Relaxed point defects in MgLi2Nb4O8 (P2/m)

Each is one defect in a periodic cell, named by the atoms that it adds and removes. Nearby atoms may have rearranged, and its site needn't be the most stable one. Unless it was free, the lattice is the bulk crystal's, which may come from another functional.

One interstitial O atom (Li12Mg6Nb24O49, charge -3, atomic moments summing to 1 μB), loosely relaxed in r2SCAN:
91
Lattice="-10.0376 0 0.0295 -5.0188 8.7523 0.0148 0.085 0 -10.5211" pbc="T T T"
O -10.757 1.475 -9.21
O -5.767 1.466 -9.225
O -10.784 4.376 -9.212
O -5.742 4.369 -9.232
O -10.808 7.296 -9.174
O -5.728 7.299 -9.224
O -8.391 0.01 -9.114
O -3.409 0.01 -9.134
O -8.409 2.922 -9.127
O -3.391 2.923 -9.141
O -8.43 5.836 -9.121
O -3.377 5.836 -9.133
Nb -6.671 0.007 -7.851
Nb -1.654 0.01 -7.901
Nb -6.677 2.931 -7.879
Nb -1.656 2.921 -7.893
Nb -6.678 5.847 -7.887
Nb -9.166 1.47 -7.79
Nb -4.15 1.465 -7.811
Nb -9.17 4.382 -7.797
Nb -4.152 4.384 -7.808
Nb -11.694 5.838 -7.841
Nb -9.168 7.301 -7.793
Nb -4.143 7.301 -7.804
O -8.321 0.006 -6.473
O -3.297 0 -6.489
O -5.844 1.476 -6.519
O -0.83 1.463 -6.537
O -8.318 2.924 -6.486
O -3.301 2.919 -6.504
O -10.865 4.372 -6.503
O -5.853 4.387 -6.525
O -8.32 5.834 -6.476
O -3.304 5.833 -6.489
O -10.858 7.296 -6.485
O -5.85 7.302 -6.517
Li -2.483 1.42 -5.177
Li -7.478 1.461 -5.213
Li -9.977 2.94 -5.204
Li -4.944 2.872 -5.223
Li -12.491 4.369 -5.197
Li -7.496 4.402 -5.181
Li -4.992 5.881 -5.167
Li -12.519 7.293 -5.19
Li -4.992 8.714 -5.166
Li -9.943 5.845 -5.136
Li -7.483 7.299 -5.118
Li -9.921 8.74 -5.122
O -6.644 2.883 -4.062
O -6.676 0.002 -4.046
O -1.623 0.025 -3.974
O -9.105 1.482 -4.036
O -4.108 1.464 -4.015
O -11.656 2.948 -4.045
O -4.071 4.34 -4.037
O -9.132 4.361 -3.996
O -11.688 5.829 -4.033
O -6.631 5.809 -3.971
O -14.164 7.292 -3.973
O -9.143 7.284 -3.895
Nb -5.789 1.414 -2.701
Nb -10.763 1.535 -2.701
Nb -5.734 4.283 -2.731
Nb -10.809 4.409 -2.679
Nb -10.92 7.292 -2.667
Nb -8.342 0.012 -2.631
Nb -8.271 2.94 -2.624
Nb -3.238 2.874 -2.637
Nb -13.35 5.821 -2.613
Nb -8.218 5.873 -2.473
Nb -5.927 7.291 -2.535
Nb -8.215 8.659 -2.434
O -6.679 0.041 -1.363
O -6.537 2.853 -1.375
O -1.368 0.37 -1.304
O -11.551 2.977 -1.349
O -4.115 4.304 -1.279
O -6.382 5.444 -1.316
O -11.679 5.797 -1.337
O -4.21 1.448 -1.207
O -9.145 1.53 -1.248
O -9.225 4.385 -1.197
O -4.223 7.294 -1.2
O -9.641 7.319 -1.143
O -7.476 7.271 -1.09
Mg -9.978 0.025 0.021
Mg -5.125 0.024 0.013
Mg -10.029 2.923 -0.003
Mg -5.006 2.919 -0.026
Mg -10.116 5.832 0.023
Mg -4.975 5.82 0.002

Li in place of one Nb atom (Li13Mg6Nb23O48, charge +2), loosely relaxed in r2SCAN:
90
Lattice="-10.0376 0 0.0295 -5.0188 8.7523 0.0148 0.085 0 -10.5211" pbc="T T T"
O -5.703 1.531 -9.233
O -0.76 1.454 -9.223
O -10.748 4.353 -9.205
O -5.724 4.395 -9.221
O -10.724 7.225 -9.219
O -5.774 7.293 -9.21
O -8.509 0.005 -9.089
O -8.358 2.822 -9.086
O -3.37 2.95 -9.134
O -8.388 5.799 -9.115
O -3.34 5.928 -9.107
O -8.528 8.751 -9.074
Li -11.75 8.745 -8.543
Nb -6.591 2.939 -7.889
Nb -1.651 2.92 -7.907
Nb -11.615 5.816 -7.875
Nb -6.664 5.83 -7.893
Nb -6.729 8.748 -7.887
Nb -9.217 1.4 -7.767
Nb -4.163 1.544 -7.823
Nb -9.133 4.32 -7.806
Nb -4.108 4.435 -7.822
Nb -9.186 7.207 -7.807
Nb -4.192 7.351 -7.786
O -5.799 1.546 -6.581
O -0.86 1.451 -6.559
O -5.819 4.389 -6.553
O -10.82 7.22 -6.571
O -8.42 0.005 -6.492
O -8.263 2.847 -6.516
O -3.292 2.946 -6.528
O -10.843 4.36 -6.537
O -8.31 5.803 -6.516
O -13.286 5.898 -6.498
O -5.876 7.294 -6.541
O -8.413 8.751 -6.528
Li -5.061 0.009 -5.32
Li -7.453 1.394 -5.29
Li -12.466 7.36 -5.283
Li -2.49 1.453 -5.214
Li -9.979 2.907 -5.186
Li -4.986 2.911 -5.222
Li -12.499 4.403 -5.193
Li -7.48 4.352 -5.205
Li -10.005 5.847 -5.207
Li -4.954 5.85 -5.203
Li -7.507 7.298 -5.201
Li -15.009 8.751 -5.168
O -6.658 0.002 -3.997
O -1.646 0.002 -4.005
O -4.116 1.461 -3.967
O -6.655 2.921 -3.988
O -1.638 2.915 -4.005
O -9.13 4.371 -3.955
O -4.113 4.378 -3.972
O -11.674 5.834 -3.975
O -6.657 5.834 -3.989
O -9.132 7.288 -3.953
O -9.139 1.46 -3.949
O -14.156 7.293 -3.935
Nb -10.832 1.459 -2.653
Nb -5.81 1.46 -2.678
Nb -10.826 4.373 -2.658
Nb -5.807 4.377 -2.671
Nb -10.829 7.293 -2.665
Nb -5.814 7.295 -2.671
Nb -8.302 0.001 -2.595
Nb -8.297 2.914 -2.592
Nb -3.28 2.919 -2.607
Nb -13.316 5.839 -2.581
Nb -8.297 5.833 -2.59
Nb -8.305 8.751 -2.594
O -6.577 -0.001 -1.35
O -4.2 1.458 -1.258
O -11.589 2.92 -1.326
O -6.572 2.92 -1.348
O -11.591 5.834 -1.337
O -6.568 5.836 -1.342
O -4.203 7.298 -1.253
O -6.581 8.751 -1.342
O -9.222 1.456 -1.235
O -9.217 4.37 -1.233
O -4.195 4.385 -1.248
O -9.219 7.294 -1.244
Mg -5.043 0.001 -0.009
Mg -0.016 0 -0.026
Mg -10.009 2.901 0.009
Mg -5.007 2.924 -0.029
Mg -10.029 5.829 -0.012
Mg -4.988 5.85 -0.009

Li in place of one Nb atom (Li13Mg6Nb23O48, charge +4), loosely relaxed in r2SCAN:
90
Lattice="-10.0376 0 0.0295 -5.0188 8.7523 0.0148 0.085 0 -10.5211" pbc="T T T"
Mg -14.952 8.75 -10.474
Mg -10.103 8.75 -10.439
O -10.791 1.446 -9.203
O -5.702 1.548 -9.223
O -10.738 4.344 -9.209
O -5.712 4.402 -9.228
O -10.723 7.204 -9.208
O -5.767 7.297 -9.218
O -8.463 0 -9.051
O -8.348 2.813 -9.093
O -3.356 2.959 -9.14
O -8.374 5.788 -9.121
O -13.364 5.934 -9.082
O -8.536 8.748 -9.085
Nb -1.644 2.915 -7.909
Nb -6.577 2.958 -7.901
Nb -11.599 5.795 -7.886
Nb -6.659 5.828 -7.896
Li -11.71 8.748 -7.919
Nb -6.736 8.749 -7.899
Nb -9.224 1.401 -7.771
Nb -4.144 1.554 -7.837
Nb -9.116 4.308 -7.81
Nb -4.094 4.444 -7.826
Nb -9.165 7.196 -7.822
Nb -4.202 7.351 -7.786
O -0.858 1.444 -6.561
O -5.816 1.516 -6.608
O -5.806 4.389 -6.554
O -10.836 7.243 -6.597
O -8.408 0.001 -6.484
O -8.255 2.84 -6.521
O -3.287 2.947 -6.529
O -10.831 4.36 -6.542
O -8.305 5.801 -6.516
O -13.27 5.909 -6.505
O -5.874 7.296 -6.548
O -8.409 8.748 -6.537
Li -5.038 0.005 -5.323
Li -7.466 1.402 -5.292
Li -12.477 7.344 -5.278
Li -2.494 1.449 -5.231
Li -9.982 2.903 -5.201
Li -4.983 2.911 -5.244
Li -12.501 4.398 -5.208
Li -7.481 4.355 -5.22
Li -9.997 5.84 -5.225
Li -4.962 5.845 -5.22
Li -7.518 7.3 -5.216
Li -15.01 8.75 -5.188
O -6.656 2.921 -3.965
O -1.64 2.914 -3.978
O -11.674 5.83 -3.951
O -6.66 5.835 -3.962
O -11.68 8.75 -3.958
O -6.67 8.75 -3.959
O -9.143 1.462 -3.927
O -4.116 1.459 -3.94
O -9.133 4.373 -3.93
O -4.115 4.378 -3.946
O -14.162 7.29 -3.912
O -9.134 7.291 -3.925
Nb -10.833 1.458 -2.652
Nb -5.812 1.463 -2.678
Nb -10.829 4.379 -2.655
Nb -5.809 4.383 -2.67
Nb -10.829 7.297 -2.663
Nb -5.813 7.3 -2.667
Nb -8.307 0.006 -2.597
Nb -3.29 0.005 -2.588
Nb -8.296 2.921 -2.589
Nb -3.28 2.922 -2.599
Nb -13.315 5.839 -2.576
Nb -8.3 5.839 -2.582
O -11.588 2.916 -1.351
O -6.574 2.918 -1.376
O -11.594 5.833 -1.362
O -6.57 5.835 -1.365
O -11.612 8.751 -1.369
O -6.575 8.751 -1.361
O -9.221 1.454 -1.255
O -4.214 1.455 -1.273
O -4.198 4.381 -1.265
O -9.233 7.294 -1.257
O -4.201 7.295 -1.271
O -9.219 4.368 -1.249
Mg -10.005 2.896 0.028
Mg -4.996 2.919 -0.008
Mg -10.018 5.83 0.008
Mg -4.98 5.851 0.013

Li in place of one Nb atom (Li13Mg6Nb23O48, charge -4), loosely relaxed in r2SCAN:
90
Lattice="-10.0376 0 0.0295 -5.0188 8.7523 0.0148 0.085 0 -10.5211" pbc="T T T"
Mg -4.942 2.907 -10.454
Mg -4.929 5.836 -10.461
Mg -5.016 0.001 -10.402
Mg -9.95 2.914 -10.446
Mg -9.965 5.847 -10.439
Mg -14.966 8.751 -10.422
O -5.732 1.492 -9.286
O -10.762 4.366 -9.26
O -5.741 4.385 -9.277
O -10.752 7.264 -9.272
O -5.753 7.285 -9.26
O -8.432 -0.001 -9.164
O -3.353 0.001 -9.172
O -10.773 1.464 -9.248
O -3.368 2.925 -9.169
O -8.388 5.824 -9.156
O -3.383 5.821 -9.163
O -8.401 2.929 -9.148
Li -6.723 0 -8.294
Nb -6.678 2.877 -7.871
Nb -1.652 2.924 -7.894
Nb -6.673 5.827 -7.879
Nb -11.699 5.881 -7.856
Nb -6.67 8.751 -7.878
Nb -9.118 1.444 -7.804
Nb -4.169 1.432 -7.813
Nb -9.163 4.383 -7.804
Nb -4.143 4.369 -7.819
Nb -14.132 7.31 -7.789
Nb -9.185 7.321 -7.799
O -3.279 0.001 -6.467
O -5.789 1.548 -6.451
O -0.831 1.463 -6.498
O -8.331 2.932 -6.453
O -3.281 2.93 -6.463
O -10.847 4.356 -6.461
O -5.828 4.398 -6.473
O -3.312 5.819 -6.467
O -5.849 7.288 -6.488
O -8.402 0 -6.424
O -8.301 5.82 -6.447
O -10.81 7.214 -6.44
Li -5.117 0.006 -5.486
Li -7.431 1.359 -5.451
Li -12.448 7.389 -5.433
Li -2.485 1.456 -5.315
Li -9.992 2.9 -5.307
Li -4.994 2.906 -5.335
Li -12.498 4.393 -5.289
Li -7.479 4.357 -5.302
Li -10.016 5.851 -5.321
Li -4.973 5.851 -5.322
Li -7.505 7.295 -5.3
Li -15.007 8.749 -5.306
O -6.662 0.001 -3.979
O -1.642 0.001 -3.98
O -6.66 2.931 -3.966
O -1.641 2.918 -3.982
O -11.678 5.826 -3.953
O -6.66 5.838 -3.967
O -9.14 1.464 -3.929
O -4.1 1.464 -3.941
O -9.13 4.377 -3.933
O -4.111 4.375 -3.948
O -14.16 7.288 -3.915
O -9.119 7.287 -3.924
Nb -5.806 1.455 -2.677
Nb -5.808 4.377 -2.663
Nb -10.827 7.295 -2.661
Nb -5.809 7.289 -2.66
Nb -3.291 -0.001 -2.593
Nb -10.829 1.461 -2.646
Nb -8.304 2.917 -2.587
Nb -3.284 2.916 -2.594
Nb -10.826 4.373 -2.648
Nb -13.323 5.835 -2.573
Nb -8.303 5.832 -2.578
Nb -13.324 8.75 -2.579
O -6.574 0.002 -1.356
O -1.546 0 -1.348
O -4.209 1.458 -1.259
O -11.587 2.919 -1.317
O -6.569 2.915 -1.347
O -11.589 5.837 -1.331
O -6.568 5.835 -1.331
O -4.204 7.291 -1.252
O -9.222 1.462 -1.238
O -9.223 4.376 -1.233
O -4.203 4.377 -1.25
O -9.228 7.296 -1.243

Li in place of one Nb atom (Li13Mg6Nb23O48, charge +1, atomic moments summing to 0.8 μB), loosely relaxed in r2SCAN:
90
Lattice="-10.0376 0 0.0295 -5.0188 8.7523 0.0148 0.085 0 -10.5211" pbc="T T T"
O -10.791 1.453 -9.205
O -5.681 1.514 -9.239
O -10.757 4.359 -9.209
O -5.723 4.396 -9.233
O -10.724 7.232 -9.21
O -5.785 7.294 -9.215
O -8.383 2.87 -9.124
O -3.367 2.958 -9.13
O -8.388 5.806 -9.116
O -3.337 5.924 -9.111
O -13.52 8.729 -9.087
O -8.517 8.746 -9.074
Li -6.739 0.022 -8.506
Nb -1.711 0.005 -7.9
Nb -6.632 2.911 -7.891
Nb -1.643 2.907 -7.905
Nb -11.618 5.805 -7.87
Nb -6.661 5.815 -7.891
Nb -9.176 1.428 -7.788
Nb -4.161 1.553 -7.817
Nb -9.136 4.326 -7.809
Nb -4.118 4.441 -7.821
Nb -9.173 7.212 -7.803
Nb -4.208 7.362 -7.786
O -5.766 1.524 -6.564
O -0.847 1.452 -6.553
O -10.811 7.207 -6.558
O -8.289 2.883 -6.498
O -3.287 2.953 -6.527
O -10.848 4.359 -6.536
O -5.822 4.386 -6.543
O -8.307 5.807 -6.514
O -13.285 5.894 -6.495
O -5.882 7.293 -6.54
O -13.436 8.732 -6.479
O -8.402 8.745 -6.519
Li -5.057 0.001 -5.323
Li -7.451 1.391 -5.313
Li -12.462 7.357 -5.289
Li -2.483 1.453 -5.223
Li -9.979 2.904 -5.195
Li -4.988 2.909 -5.233
Li -12.499 4.405 -5.199
Li -7.477 4.352 -5.212
Li -10.004 5.845 -5.211
Li -4.956 5.848 -5.213
Li -7.507 7.297 -5.206
Li -15.003 8.751 -5.184
O -6.657 0.001 -3.999
O -1.644 0 -4.012
O -9.135 1.459 -3.954
O -4.113 1.462 -3.971
O -11.676 2.919 -3.982
O -6.656 2.92 -3.992
O -9.132 4.373 -3.961
O -4.113 4.378 -3.977
O -11.673 5.833 -3.977
O -6.659 5.835 -3.995
O -9.132 7.286 -3.955
O -14.156 7.292 -3.94
Nb -10.832 1.458 -2.656
Nb -5.809 1.458 -2.677
Nb -10.827 4.373 -2.656
Nb -5.808 4.378 -2.67
Nb -10.829 7.292 -2.661
Nb -5.813 7.291 -2.67
Nb -8.303 -0.001 -2.597
Nb -3.287 -0.001 -2.61
Nb -8.3 2.915 -2.594
Nb -3.279 2.917 -2.608
Nb -13.319 5.836 -2.581
Nb -8.3 5.831 -2.59
O -1.56 0 -1.355
O -6.578 0 -1.345
O -4.201 1.459 -1.255
O -11.59 2.918 -1.323
O -6.572 2.918 -1.347
O -11.593 5.834 -1.33
O -6.568 5.836 -1.336
O -4.204 7.297 -1.251
O -9.223 1.456 -1.237
O -9.22 4.373 -1.229
O -4.196 4.382 -1.246
O -9.221 7.295 -1.238
Mg -5.045 0 0.006
Mg -0.017 -0.001 -0.016
Mg -10.022 2.903 0.014
Mg -5.014 2.924 -0.011
Mg -10.035 5.834 0.003
Mg -4.992 5.85 0.004

Li in place of one Nb atom (Li13Mg6Nb23O48, charge -1, atomic moments summing to 0.8 μB), loosely relaxed in r2SCAN:
90
Lattice="-10.0376 0 0.0295 -5.0188 8.7523 0.0148 0.085 0 -10.5211" pbc="T T T"
Mg -9.939 2.91 -10.484
Mg -4.932 2.913 -10.504
Mg -9.955 5.84 -10.487
Mg -4.922 5.843 -10.501
Mg -14.961 8.75 -10.465
Mg -5.032 0.002 -10.445
O -10.778 1.458 -9.223
O -5.713 1.518 -9.248
O -3.367 2.93 -9.151
O -10.755 4.359 -9.237
O -5.736 4.389 -9.247
O -10.733 7.242 -9.228
O -5.757 7.289 -9.244
O -8.448 0.004 -9.109
O -3.41 0.002 -9.148
O -8.384 2.887 -9.131
O -8.386 5.819 -9.135
O -3.368 5.863 -9.145
Li -11.742 8.731 -8.084
Nb -6.632 2.91 -7.888
Nb -1.649 2.918 -7.906
Nb -11.651 5.84 -7.875
Nb -6.668 5.832 -7.891
Nb -6.692 8.749 -7.89
Nb -9.168 1.422 -7.798
Nb -4.16 1.475 -7.824
Nb -9.148 4.357 -7.812
Nb -4.13 4.39 -7.826
Nb -9.177 7.277 -7.811
Nb -4.15 7.329 -7.813
O -8.392 0.005 -6.485
O -3.316 0.001 -6.504
O -5.797 1.533 -6.527
O -0.834 1.459 -6.542
O -8.298 2.9 -6.488
O -3.287 2.927 -6.507
O -10.847 4.362 -6.509
O -5.829 4.387 -6.527
O -8.306 5.821 -6.495
O -13.319 5.852 -6.475
O -10.817 7.233 -6.524
O -5.853 7.291 -6.521
Li -5.085 0 -5.387
Li -7.446 1.392 -5.352
Li -2.485 1.452 -5.256
Li -4.995 2.904 -5.272
Li -7.482 4.358 -5.251
Li -10.018 5.852 -5.262
Li -4.963 5.854 -5.257
Li -12.462 7.365 -5.343
Li -9.982 2.906 -5.244
Li -12.5 4.396 -5.235
Li -7.503 7.303 -5.243
Li -15 8.748 -5.235
O -6.659 0.002 -4.001
O -1.646 0.001 -4
O -9.142 1.462 -3.951
O -4.109 1.463 -3.96
O -6.659 2.927 -3.989
O -1.642 2.918 -4.002
O -9.134 4.376 -3.955
O -4.114 4.376 -3.97
O -11.677 5.829 -3.974
O -6.66 5.837 -3.987
O -14.16 7.291 -3.936
O -9.129 7.289 -3.947
Nb -10.833 1.458 -2.654
Nb -5.811 1.461 -2.68
Nb -10.829 4.375 -2.656
Nb -5.809 4.377 -2.672
Nb -10.829 7.291 -2.665
Nb -5.814 7.293 -2.669
Nb -8.307 0 -2.603
Nb -8.302 2.916 -2.597
Nb -3.285 2.918 -2.603
Nb -13.321 5.835 -2.582
Nb -8.305 5.834 -2.589
Nb -8.309 8.751 -2.584
O -6.582 0.001 -1.359
O -1.55 0.001 -1.353
O -6.574 2.919 -1.35
O -4.212 1.457 -1.259
O -11.588 2.918 -1.325
O -4.203 4.379 -1.251
O -11.594 5.836 -1.335
O -6.57 5.835 -1.34
O -4.202 7.295 -1.258
O -9.222 1.459 -1.242
O -9.223 4.375 -1.236
O -9.232 7.297 -1.243

Li in place of one Nb atom (Li13Mg6Nb23O48, charge -3, atomic moments summing to 0.9 μB), loosely relaxed in r2SCAN:
90
Lattice="-10.0376 0 0.0295 -5.0188 8.7523 0.0148 0.085 0 -10.5211" pbc="T T T"
Mg -9.948 2.915 -10.46
Mg -4.938 2.907 -10.466
Mg -9.959 5.846 -10.452
Mg -4.929 5.838 -10.474
Mg -9.944 0 -10.449
Mg -5.015 -0.001 -10.417
O -5.721 1.494 -9.258
O -10.759 4.367 -9.255
O -5.742 4.385 -9.266
O -5.755 7.288 -9.256
O -3.376 -0.001 -9.156
O -10.773 1.465 -9.239
O -3.364 2.926 -9.161
O -3.381 5.83 -9.161
O -10.741 7.258 -9.244
O -8.401 2.923 -9.148
O -8.383 5.825 -9.145
O -13.459 8.75 -9.128
Li -6.725 0.001 -8.25
Nb -1.651 0 -7.894
Nb -6.676 2.882 -7.877
Nb -1.644 2.928 -7.896
Nb -6.662 5.832 -7.881
Nb -11.695 5.866 -7.863
Nb -9.125 1.445 -7.803
Nb -4.166 1.46 -7.814
Nb -9.161 4.376 -7.806
Nb -4.141 4.376 -7.821
Nb -14.146 7.31 -7.789
Nb -9.18 7.294 -7.8
O -5.791 1.533 -6.489
O -0.829 1.466 -6.513
O -8.325 2.927 -6.459
O -3.281 2.929 -6.479
O -10.847 4.362 -6.474
O -5.831 4.392 -6.491
O -8.301 5.823 -6.466
O -3.305 5.826 -6.476
O -10.812 7.219 -6.476
O -5.849 7.29 -6.496
O -8.311 8.751 -6.463
O -13.421 8.75 -6.429
Li -5.12 0 -5.464
Li -7.435 1.364 -5.43
Li -12.451 7.385 -5.412
Li -2.487 1.454 -5.297
Li -9.99 2.902 -5.286
Li -4.997 2.9 -5.319
Li -12.498 4.394 -5.269
Li -7.48 4.358 -5.284
Li -10.017 5.854 -5.304
Li -4.971 5.851 -5.301
Li -7.507 7.298 -5.281
Li -15.004 8.75 -5.284
O -6.659 0.001 -3.989
O -1.643 0.002 -3.987
O -6.658 2.928 -3.975
O -1.641 2.918 -3.986
O -4.112 4.375 -3.953
O -11.677 5.828 -3.96
O -6.66 5.838 -3.971
O -9.141 1.464 -3.935
O -4.102 1.464 -3.946
O -9.131 4.377 -3.937
O -14.16 7.288 -3.92
O -9.122 7.287 -3.932
Nb -5.809 1.459 -2.677
Nb -10.829 4.378 -2.65
Nb -5.809 4.374 -2.665
Nb -10.827 7.29 -2.662
Nb -5.813 7.295 -2.663
Nb -8.306 0 -2.598
Nb -10.83 1.455 -2.648
Nb -8.3 2.914 -2.59
Nb -3.285 2.917 -2.596
Nb -13.319 5.834 -2.576
Nb -8.304 5.836 -2.581
Nb -8.307 8.749 -2.58
O -6.576 0 -1.357
O -1.549 0.001 -1.347
O -4.21 1.456 -1.258
O -11.586 2.918 -1.322
O -6.57 2.915 -1.345
O -11.59 5.838 -1.33
O -6.568 5.834 -1.336
O -4.203 7.293 -1.256
O -9.222 1.461 -1.24
O -9.222 4.377 -1.236
O -4.204 4.377 -1.25
O -9.229 7.298 -1.241

Li in place of one O atom (Li13Mg6Nb24O47, charge -1, atomic moments summing to 1.8 μB), loosely relaxed in r2SCAN:
90
Lattice="-10.0376 0 0.0295 -5.0188 8.7523 0.0148 0.085 0 -10.5211" pbc="T T T"
Mg -4.859 0.027 -10.485
Mg -0.016 0.029 -10.466
Mg -9.965 2.931 -10.466
Mg -4.945 2.922 -10.483
Mg -9.868 5.825 -10.471
Mg -5.027 5.818 -10.487
Li -12.449 7.159 -10.431
O -10.799 1.502 -9.252
O -5.723 1.457 -9.264
O -5.764 4.371 -9.25
O -10.764 7.3 -9.309
O -5.777 7.277 -9.269
O -3.38 2.933 -9.165
O -10.766 4.409 -9.232
O -3.373 5.868 -9.236
O -3.348 0.012 -9.148
O -8.411 2.936 -9.15
O -8.378 5.842 -9.138
Nb -6.631 0.003 -7.874
Nb -1.62 0.009 -7.881
Nb -6.689 2.898 -7.882
Nb -1.661 2.938 -7.895
Nb -6.671 5.841 -7.87
Nb -11.698 5.871 -7.853
Nb -4.137 7.315 -7.852
Nb -9.166 1.464 -7.819
Nb -4.129 1.476 -7.814
Nb -9.161 4.394 -7.797
Nb -4.141 4.387 -7.834
Nb -9.147 7.304 -7.804
O -8.306 0.004 -6.492
O -3.294 0.011 -6.481
O -5.82 1.508 -6.476
O -0.84 1.47 -6.502
O -8.297 2.949 -6.456
O -3.298 2.94 -6.488
O -10.856 4.387 -6.486
O -5.83 4.386 -6.517
O -13.323 5.829 -6.453
O -8.314 5.844 -6.463
O -10.834 7.276 -6.456
O -5.847 7.307 -6.493
Li -4.994 0.014 -5.295
Li -7.477 1.469 -5.287
Li -2.464 1.466 -5.28
Li -9.992 2.919 -5.279
Li -4.988 2.931 -5.284
Li -12.505 4.387 -5.25
Li -7.483 4.377 -5.27
Li -10.005 5.844 -5.259
Li -4.973 5.865 -5.305
Li -12.511 7.306 -5.267
Li -7.488 7.309 -5.265
Li -4.974 8.75 -5.294
O -6.666 0.01 -3.975
O -1.64 0.006 -3.99
O -4.121 1.464 -3.95
O -11.682 2.933 -3.955
O -6.666 2.919 -3.972
O -4.119 4.373 -3.959
O -11.684 5.84 -3.956
O -6.661 5.843 -3.982
O -9.139 1.47 -3.939
O -9.146 4.383 -3.936
O -14.157 7.3 -3.93
O -9.137 7.3 -3.944
Nb -10.836 1.467 -2.65
Nb -5.819 1.459 -2.656
Nb -5.818 4.375 -2.672
Nb -10.834 7.299 -2.655
Nb -5.812 7.295 -2.664
Nb -8.314 0.011 -2.592
Nb -3.288 0.004 -2.609
Nb -8.311 2.924 -2.583
Nb -3.289 2.921 -2.599
Nb -10.839 4.386 -2.638
Nb -13.336 5.832 -2.582
Nb -8.308 5.84 -2.597
O -1.565 0.003 -1.36
O -4.204 1.465 -1.253
O -11.598 2.927 -1.322
O -6.58 2.923 -1.339
O -4.22 4.382 -1.255
O -6.588 5.839 -1.35
O -11.614 5.875 -1.278
O -11.609 8.726 -1.284
O -9.235 1.461 -1.228
O -9.225 4.385 -1.236
O -9.216 7.301 -1.243
O -4.177 7.3 -1.202

Mg in place of one Nb atom (Li12Mg7Nb23O48, charge +1, atomic moments summing to 1.7 μB), loosely relaxed in r2SCAN:
90
Lattice="-10.0376 0 0.0295 -5.0188 8.7523 0.0148 0.085 0 -10.5211" pbc="T T T"
O -10.776 1.454 -9.208
O -5.711 1.462 -9.196
O -10.756 4.37 -9.22
O -5.735 4.38 -9.235
O -10.732 7.287 -9.185
O -5.756 7.297 -9.225
O -8.393 2.876 -9.124
O -3.367 2.942 -9.139
O -8.382 5.809 -9.118
O -3.372 5.873 -9.139
O -8.486 8.749 -9.086
O -13.442 8.751 -9.079
Mg -11.73 8.747 -7.954
Nb -1.686 0.001 -7.903
Nb -6.644 2.932 -7.895
Nb -1.633 2.923 -7.905
Nb -11.667 5.819 -7.881
Nb -6.647 5.828 -7.889
Nb -9.187 1.441 -7.792
Nb -4.125 1.545 -7.822
Nb -9.147 4.336 -7.808
Nb -4.126 4.416 -7.823
Nb -9.145 7.207 -7.808
Nb -4.168 7.309 -7.806
O -5.815 1.445 -6.614
O -0.833 1.454 -6.554
O -10.836 7.307 -6.597
O -8.299 2.888 -6.497
O -3.286 2.937 -6.521
O -10.849 4.377 -6.525
O -5.828 4.373 -6.538
O -8.304 5.813 -6.51
O -13.314 5.862 -6.485
O -5.853 7.297 -6.536
O -8.371 8.748 -6.519
O -13.356 8.751 -6.498
Li -5.017 0.005 -5.275
Li -7.471 1.418 -5.264
Li -12.48 7.332 -5.256
Li -2.47 1.452 -5.225
Li -9.987 2.914 -5.201
Li -4.99 2.904 -5.233
Li -12.503 4.395 -5.199
Li -7.483 4.358 -5.215
Li -4.971 5.839 -5.214
Li -10.006 5.85 -5.215
Li -7.493 7.304 -5.212
Li -14.989 8.75 -5.196
O -6.657 0.001 -3.996
O -1.641 0.001 -4.007
O -9.134 1.458 -3.957
O -4.114 1.457 -3.971
O -6.657 2.915 -3.995
O -1.642 2.916 -4.008
O -9.134 4.376 -3.959
O -4.116 4.373 -3.974
O -11.674 5.836 -3.98
O -6.66 5.835 -3.992
O -9.133 7.29 -3.956
O -14.153 7.291 -3.942
Nb -10.829 1.457 -2.654
Nb -5.811 1.457 -2.673
Nb -10.829 4.373 -2.655
Nb -5.81 4.374 -2.669
Nb -10.83 7.293 -2.658
Nb -5.811 7.292 -2.669
Nb -8.303 2.915 -2.593
Nb -3.285 2.915 -2.604
Nb -13.321 5.834 -2.579
Nb -8.303 5.833 -2.589
Nb -13.322 8.75 -2.581
Nb -8.304 8.75 -2.586
O -6.584 0 -1.345
O -1.552 0 -1.35
O -11.594 2.916 -1.323
O -6.576 2.915 -1.342
O -11.595 5.835 -1.328
O -6.573 5.834 -1.338
O -4.2 7.293 -1.251
O -9.22 1.458 -1.236
O -4.208 1.455 -1.246
O -9.221 4.378 -1.23
O -4.202 4.375 -1.245
O -9.226 7.296 -1.231
Mg -10.028 2.912 0.01
Mg -5.023 2.908 -0.005
Mg -10.043 5.844 0.011
Mg -5.009 5.84 -0.006
Mg -15.033 8.751 0.035
Mg -10.092 8.751 0.03
